Relaxed structures from a DFT study of NH3 adsorbed on bare Ir(111)

They can include metastable forms and reference structures, such as a clean host or a free molecule. Learned potentials proposed many of the starting structures, and made any amorphous part.

A slab (H3Ir64N), relaxed in r2SCAN+rVV10 with the first 32 atoms held:
68
Lattice="10.8437 0 0 -5.4218 9.3909 0 0 0 24" pbc="T T F"
Ir 0 1.565 5
Ir 2.711 1.565 5
Ir 5.422 1.565 5
Ir 8.133 1.565 5
Ir -1.355 3.913 5
Ir 1.355 3.913 5
Ir 4.066 3.913 5
Ir 6.777 3.913 5
Ir -2.711 6.261 5
Ir 0 6.261 5
Ir 2.711 6.261 5
Ir 5.422 6.261 5
Ir -4.066 8.608 5
Ir -1.355 8.608 5
Ir 1.355 8.608 5
Ir 4.066 8.608 5
Ir 1.355 0.783 7.213
Ir 4.066 0.783 7.213
Ir 6.777 0.783 7.213
Ir 9.488 0.783 7.213
Ir 0 3.13 7.213
Ir 2.711 3.13 7.213
Ir 5.422 3.13 7.213
Ir 8.133 3.13 7.213
Ir -1.355 5.478 7.213
Ir 1.355 5.478 7.213
Ir 4.066 5.478 7.213
Ir 6.777 5.478 7.213
Ir -2.711 7.826 7.213
Ir 0 7.826 7.213
Ir 2.711 7.826 7.213
Ir 5.422 7.826 7.213
Ir -1.345 2.347 9.392
Ir 4.067 2.347 9.392
Ir 6.783 2.344 9.391
Ir 1.361 2.355 9.416
Ir -2.703 4.692 9.39
Ir 0.014 4.688 9.416
Ir 2.707 4.687 9.416
Ir 5.426 4.692 9.389
Ir -4.06 7.04 9.392
Ir -1.349 7.038 9.39
Ir 1.361 7.035 9.392
Ir 4.072 7.038 9.388
Ir -5.414 9.389 9.388
Ir -2.706 9.389 9.389
Ir 0.006 9.388 9.391
Ir 2.716 9.388 9.392
Ir -0.01 1.547 11.56
Ir 2.73 1.543 11.562
Ir 5.427 1.562 11.565
Ir 8.137 1.561 11.564
Ir -1.375 3.905 11.563
Ir 1.362 3.909 11.646
Ir 4.095 3.907 11.562
Ir 6.781 3.911 11.562
Ir -2.708 6.259 11.564
Ir -0.003 6.281 11.563
Ir 2.722 6.279 11.56
Ir 5.427 6.259 11.564
Ir -4.062 8.605 11.564
Ir -1.352 8.605 11.562
Ir 1.361 8.607 11.564
Ir 4.072 8.605 11.564
N 1.358 3.911 13.786
H 1.408 2.956 14.131
H 0.505 4.345 14.128
H 2.159 4.433 14.131

A slab (H3Ir64N), relaxed in r2SCAN+rVV10 with the first 32 atoms held:
68
Lattice="10.8437 0 0 -5.4218 9.3909 0 0 0 24" pbc="T T F"
Ir 0 1.565 5
Ir 2.711 1.565 5
Ir 5.422 1.565 5
Ir 8.133 1.565 5
Ir -1.355 3.913 5
Ir 1.355 3.913 5
Ir 4.066 3.913 5
Ir 6.777 3.913 5
Ir -2.711 6.261 5
Ir 0 6.261 5
Ir 2.711 6.261 5
Ir 5.422 6.261 5
Ir -4.066 8.608 5
Ir -1.355 8.608 5
Ir 1.355 8.608 5
Ir 4.066 8.608 5
Ir 1.355 0.783 7.213
Ir 4.066 0.783 7.213
Ir 6.777 0.783 7.213
Ir 9.488 0.783 7.213
Ir 0 3.13 7.213
Ir 2.711 3.13 7.213
Ir 5.422 3.13 7.213
Ir 8.133 3.13 7.213
Ir -1.355 5.478 7.213
Ir 1.355 5.478 7.213
Ir 4.066 5.478 7.213
Ir 6.777 5.478 7.213
Ir -2.711 7.826 7.213
Ir 0 7.826 7.213
Ir 2.711 7.826 7.213
Ir 5.422 7.826 7.213
Ir -1.355 2.348 9.392
Ir 1.36 2.344 9.391
Ir 4.076 2.347 9.392
Ir 6.782 2.355 9.416
Ir 0.004 4.692 9.389
Ir 2.718 4.692 9.39
Ir 5.435 4.688 9.416
Ir 8.129 4.688 9.416
Ir -4.061 7.035 9.392
Ir -1.35 7.038 9.388
Ir 1.361 7.04 9.392
Ir 4.073 7.038 9.39
Ir -5.416 9.389 9.391
Ir -2.706 9.388 9.392
Ir 0.007 9.389 9.388
Ir 2.715 9.39 9.389
Ir 5.411 1.547 11.56
Ir 8.152 1.543 11.562
Ir 0.004 1.563 11.566
Ir 2.714 1.561 11.564
Ir -1.327 3.908 11.562
Ir 1.359 3.912 11.563
Ir 4.046 3.906 11.563
Ir 6.784 3.909 11.646
Ir -2.701 6.279 11.56
Ir 0.004 6.259 11.564
Ir 2.713 6.26 11.564
Ir 5.418 6.282 11.562
Ir -4.061 8.607 11.564
Ir -1.35 8.605 11.564
Ir 1.359 8.605 11.564
Ir 4.069 8.606 11.562
N 6.771 3.907 13.787
H 6.74 2.951 14.13
H 5.957 4.411 14.127
H 7.612 4.359 14.135

A slab (H3Ir64N), relaxed in rev-vdW-DF2 with the first 32 atoms held:
68
Lattice="10.9141 0 0 -5.4571 9.4519 0 0 0 24.156" pbc="T T F"
Ir 0 1.575 5.033
Ir 2.729 1.575 5.033
Ir 5.457 1.575 5.033
Ir 8.186 1.575 5.033
Ir -1.364 3.938 5.033
Ir 1.364 3.938 5.033
Ir 4.092 3.938 5.033
Ir 6.821 3.938 5.033
Ir -2.729 6.302 5.033
Ir 0 6.302 5.033
Ir 2.729 6.302 5.033
Ir 5.457 6.302 5.033
Ir -4.092 8.664 5.033
Ir -1.364 8.664 5.033
Ir 1.364 8.664 5.033
Ir 4.092 8.664 5.033
Ir 1.364 0.788 7.26
Ir 4.092 0.788 7.26
Ir 6.821 0.788 7.26
Ir 9.55 0.788 7.26
Ir 0 3.15 7.26
Ir 2.729 3.15 7.26
Ir 5.457 3.15 7.26
Ir 8.186 3.15 7.26
Ir -1.364 5.514 7.26
Ir 1.364 5.514 7.26
Ir 4.092 5.514 7.26
Ir 6.821 5.514 7.26
Ir -2.729 7.877 7.26
Ir 0 7.877 7.26
Ir 2.729 7.877 7.26
Ir 5.457 7.877 7.26
Ir 5.46 4.723 9.449
Ir 4.098 7.084 9.449
Ir -5.45 9.45 9.448
Ir -2.725 9.451 9.45
Ir -1.356 2.362 9.453
Ir 1.369 2.371 9.477
Ir 4.093 2.363 9.453
Ir 6.826 2.359 9.452
Ir -2.721 4.723 9.451
Ir 0.014 4.718 9.476
Ir 2.724 4.718 9.476
Ir -4.087 7.086 9.452
Ir -1.358 7.085 9.45
Ir 1.37 7.082 9.452
Ir 0.005 9.45 9.452
Ir 2.733 9.449 9.452
Ir -0.011 1.557 11.635
Ir 2.747 1.554 11.638
Ir 5.461 1.573 11.641
Ir 8.188 1.572 11.639
Ir -1.384 3.932 11.639
Ir 4.121 3.933 11.637
Ir 6.825 3.938 11.638
Ir -2.727 6.301 11.639
Ir -0.005 6.323 11.638
Ir 2.738 6.319 11.636
Ir 5.461 6.3 11.639
Ir -4.09 8.661 11.639
Ir -1.362 8.662 11.638
Ir 1.369 8.664 11.639
Ir 4.098 8.661 11.639
Ir 1.37 3.935 11.718
N 1.364 3.939 13.872
H 1.201 2.988 14.219
H 2.269 4.274 14.22
H 0.621 4.556 14.216

A slab (H3Ir64N), relaxed in vdW-DF2 with the first 32 atoms held:
68
Lattice="11.2731 0 0 -5.6365 9.7628 0 0 0 24.9504" pbc="T T F"
Ir 0 1.627 5.198
Ir 2.818 1.627 5.198
Ir 5.637 1.627 5.198
Ir 8.455 1.627 5.198
Ir -1.409 4.068 5.198
Ir 1.409 4.068 5.198
Ir 4.227 4.068 5.198
Ir 7.045 4.068 5.198
Ir -2.818 6.509 5.198
Ir 0 6.509 5.198
Ir 2.818 6.509 5.198
Ir 5.637 6.509 5.198
Ir -4.227 8.949 5.198
Ir -1.409 8.949 5.198
Ir 1.409 8.949 5.198
Ir 4.227 8.949 5.198
Ir 1.409 0.814 7.499
Ir 4.227 0.814 7.499
Ir 7.045 0.814 7.499
Ir 9.864 0.814 7.499
Ir 0 3.254 7.499
Ir 2.818 3.254 7.499
Ir 5.637 3.254 7.499
Ir 8.455 3.254 7.499
Ir -1.409 5.695 7.499
Ir 1.409 5.695 7.499
Ir 4.227 5.695 7.499
Ir 7.045 5.695 7.499
Ir -2.818 8.136 7.499
Ir 0 8.136 7.499
Ir 2.818 8.136 7.499
Ir 5.637 8.136 7.499
Ir 0.004 0.001 9.753
Ir 2.819 0.001 9.754
Ir 5.639 0 9.757
Ir 8.456 -0.001 9.758
Ir -1.402 2.442 9.758
Ir 4.223 2.443 9.759
Ir 7.047 2.439 9.758
Ir 1.411 2.454 9.79
Ir -2.814 4.881 9.755
Ir 0.012 4.875 9.788
Ir 2.807 4.873 9.79
Ir 5.636 4.88 9.754
Ir -4.225 7.321 9.757
Ir -1.406 7.319 9.755
Ir 1.411 7.316 9.757
Ir 4.229 7.318 9.753
Ir -0.016 1.606 12.016
Ir 2.838 1.6 12.018
Ir 5.639 1.626 12.023
Ir 8.456 1.625 12.021
Ir -1.439 4.062 12.019
Ir 4.26 4.064 12.018
Ir 7.047 4.068 12.02
Ir -2.819 6.509 12.02
Ir -0.009 6.537 12.019
Ir 2.829 6.534 12.016
Ir 5.638 6.509 12.021
Ir -4.227 8.948 12.021
Ir -1.409 8.948 12.02
Ir 1.412 8.95 12.021
Ir 4.231 8.947 12.021
Ir 1.414 4.065 12.114
N 1.404 4.071 14.35
H 1.429 3.115 14.702
H 0.561 4.527 14.697
H 2.218 4.573 14.702

A slab (H3Ir64N), relaxed in RPBE with the first 32 atoms held:
68
Lattice="10.9911 0 0 -5.4956 9.5186 0 0 0 24.3264" pbc="T T F"
Ir 0 1.586 5.068
Ir 2.748 1.586 5.068
Ir 5.496 1.586 5.068
Ir 8.244 1.586 5.068
Ir -1.373 3.966 5.068
Ir 1.373 3.966 5.068
Ir 4.121 3.966 5.068
Ir 6.869 3.966 5.068
Ir -2.748 6.346 5.068
Ir 0 6.346 5.068
Ir 2.748 6.346 5.068
Ir 5.496 6.346 5.068
Ir -4.121 8.725 5.068
Ir -1.373 8.725 5.068
Ir 1.373 8.725 5.068
Ir 4.121 8.725 5.068
Ir 1.373 0.794 7.311
Ir 4.121 0.794 7.311
Ir 6.869 0.794 7.311
Ir 9.617 0.794 7.311
Ir 0 3.173 7.311
Ir 2.748 3.173 7.311
Ir 5.496 3.173 7.311
Ir 8.244 3.173 7.311
Ir -1.373 5.553 7.311
Ir 1.373 5.553 7.311
Ir 4.121 5.553 7.311
Ir 6.869 5.553 7.311
Ir -2.748 7.932 7.311
Ir 0 7.932 7.311
Ir 2.748 7.932 7.311
Ir 5.496 7.932 7.311
Ir 2.752 -0.001 9.513
Ir -1.365 2.379 9.516
Ir 1.378 2.39 9.543
Ir 4.122 2.379 9.516
Ir 6.874 2.376 9.515
Ir -2.74 4.756 9.514
Ir 0.015 4.751 9.542
Ir 2.742 4.75 9.543
Ir 5.499 4.756 9.512
Ir -4.116 7.136 9.515
Ir -1.368 7.135 9.513
Ir 1.379 7.132 9.516
Ir 4.126 7.134 9.512
Ir -5.489 9.516 9.512
Ir 0.005 9.517 9.515
Ir 2.752 9.516 9.515
Ir -0.013 1.567 11.712
Ir 2.766 1.564 11.715
Ir 5.5 1.584 11.719
Ir 8.246 1.583 11.717
Ir -1.395 3.959 11.716
Ir 4.152 3.961 11.714
Ir 6.873 3.965 11.716
Ir -2.746 6.345 11.717
Ir 5.5 6.345 11.717
Ir -0.005 6.369 11.715
Ir 2.758 6.365 11.713
Ir -4.119 8.722 11.717
Ir -1.372 8.723 11.716
Ir 1.378 8.725 11.717
Ir 4.126 8.722 11.717
Ir 1.379 3.963 11.815
N 1.374 3.965 14.005
H 1.073 3.053 14.355
H 2.313 4.161 14.357
H 0.734 4.681 14.353
